Relaxed structures from a DFT study of the etch step (*Si)3Si• + CF4(g) → (*Si)3SiF + CF3(g) (the dangling bond taking F from CF4) on Si(111), with one F on each top Si atom

They can include metastable forms and reference structures, such as a clean host or a free molecule. Learned potentials proposed many of the starting structures, and made any amorphous part.

A slab (CF12H9Si54, net moment 1 μB), relaxed in r2SCAN+rVV10 with the first 27 atoms held:
76
Lattice="11.531 0 0 -5.7655 9.9861 0 0 0 27.5" pbc="T T F"
H 1.922 1.11 6
H 5.765 1.11 6
H 9.609 1.11 6
H 0 4.438 6
H 3.844 4.438 6
H 7.687 4.438 6
H -1.922 7.767 6
H 1.922 7.767 6
H 5.766 7.767 6
Si 1.922 1.11 7.495
Si 5.765 1.11 7.495
Si 9.609 1.11 7.495
Si 0 4.438 7.495
Si 3.844 4.438 7.495
Si 7.687 4.438 7.495
Si -1.922 7.767 7.495
Si 1.922 7.767 7.495
Si 5.766 7.767 7.495
Si 0 0 8.28
Si 3.844 0 8.28
Si 7.687 0 8.28
Si -1.922 3.329 8.28
Si 1.922 3.329 8.28
Si 5.766 3.329 8.28
Si -3.844 6.657 8.28
Si 0 6.657 8.28
Si 3.844 6.657 8.28
Si 0 0 10.628
Si 7.688 0 10.629
Si -1.921 3.328 10.628
Si 1.925 3.33 10.632
Si 5.763 3.331 10.633
Si -3.843 6.658 10.624
Si -0.001 6.659 10.624
Si 3.845 6.654 10.633
Si -1.921 9.984 10.624
Si 0.002 2.219 11.412
Si 3.845 2.211 11.416
Si 7.687 2.219 11.412
Si -1.921 5.549 11.409
Si 1.916 5.551 11.415
Si 5.773 5.551 11.422
Si -3.841 8.875 11.409
Si 0 8.876 11.414
Si 3.845 8.875 11.412
Si 0 2.218 13.767
Si 3.844 2.217 13.772
Si 7.688 2.218 13.767
Si -1.921 5.548 13.764
Si 1.921 5.548 13.772
Si 5.764 5.545 13.783
Si -3.842 8.876 13.764
Si 0.002 8.877 13.772
Si 3.844 8.876 13.767
Si 1.922 1.108 14.526
Si 5.768 1.112 14.53
Si 9.61 1.108 14.526
Si 0 4.436 14.526
Si 3.839 4.434 14.46
Si 7.691 4.435 14.528
Si -1.921 7.766 14.525
Si 1.926 7.765 14.53
Si 5.766 7.769 14.528
F 1.919 1.108 16.13
F 5.773 1.117 16.135
F 9.611 1.108 16.13
F -0.001 4.433 16.131
F 7.71 4.43 16.132
F -1.926 7.763 16.129
F 1.933 7.765 16.135
F 5.772 7.788 16.132
F 5.098 3.911 17.592
F 4.014 5.785 17.584
C 4.923 5.062 18.233
F 6.063 5.723 18.274
F 4.497 4.822 19.459

A slab (CF12H9Si54, net moment 1 μB), relaxed in r2SCAN+rVV10 with the first 27 atoms held:
76
Lattice="11.531 0 0 -5.7655 9.9861 0 0 0 27.5" pbc="T T F"
H 1.922 1.11 6
H 5.765 1.11 6
H 9.609 1.11 6
H 0 4.438 6
H 3.844 4.438 6
H 7.687 4.438 6
H -1.922 7.767 6
H 1.922 7.767 6
H 5.766 7.767 6
Si 1.922 1.11 7.495
Si 5.765 1.11 7.495
Si 9.609 1.11 7.495
Si 0 4.438 7.495
Si 3.844 4.438 7.495
Si 7.687 4.438 7.495
Si -1.922 7.767 7.495
Si 1.922 7.767 7.495
Si 5.766 7.767 7.495
Si 0 0 8.28
Si 3.844 0 8.28
Si 7.687 0 8.28
Si -1.922 3.329 8.28
Si 1.922 3.329 8.28
Si 5.766 3.329 8.28
Si -3.844 6.657 8.28
Si 0 6.657 8.28
Si 3.844 6.657 8.28
Si -0.001 0 10.628
Si 7.688 0 10.629
Si -1.922 3.329 10.628
Si 1.925 3.331 10.633
Si 5.764 3.332 10.633
Si -3.842 6.659 10.624
Si -0.001 6.658 10.625
Si 3.842 6.654 10.634
Si -1.919 9.985 10.623
Si 0.002 2.219 11.412
Si 3.845 2.211 11.415
Si 7.687 2.22 11.413
Si -1.922 5.549 11.409
Si 1.915 5.551 11.421
Si 5.772 5.553 11.42
Si -3.84 8.878 11.406
Si 0.001 8.876 11.412
Si 3.844 8.874 11.415
Si -0.001 2.218 13.767
Si 3.846 2.216 13.771
Si 7.689 2.219 13.769
Si -1.924 5.549 13.764
Si 1.919 5.545 13.782
Si 5.767 5.552 13.779
Si -3.839 8.88 13.759
Si 0.003 8.875 13.768
Si 3.844 8.875 13.773
Si 3.846 4.434 14.448
Si 1.922 1.111 14.526
Si 5.769 1.109 14.529
Si 9.61 1.109 14.527
Si -0.007 4.434 14.529
Si 7.688 4.437 14.53
Si -1.921 7.768 14.522
Si 1.924 7.764 14.535
Si 5.773 7.775 14.528
F 1.92 1.11 16.13
F 5.772 1.109 16.133
F 9.611 1.11 16.131
F -0.034 4.426 16.132
F 7.692 4.434 16.134
F -1.925 7.768 16.126
F 1.918 7.77 16.139
F 5.797 7.805 16.131
F 4.096 6.019 17.458
F 2.372 4.724 17.618
F 4.356 3.93 17.953
C 3.574 4.989 18.112
F 3.475 5.282 19.393
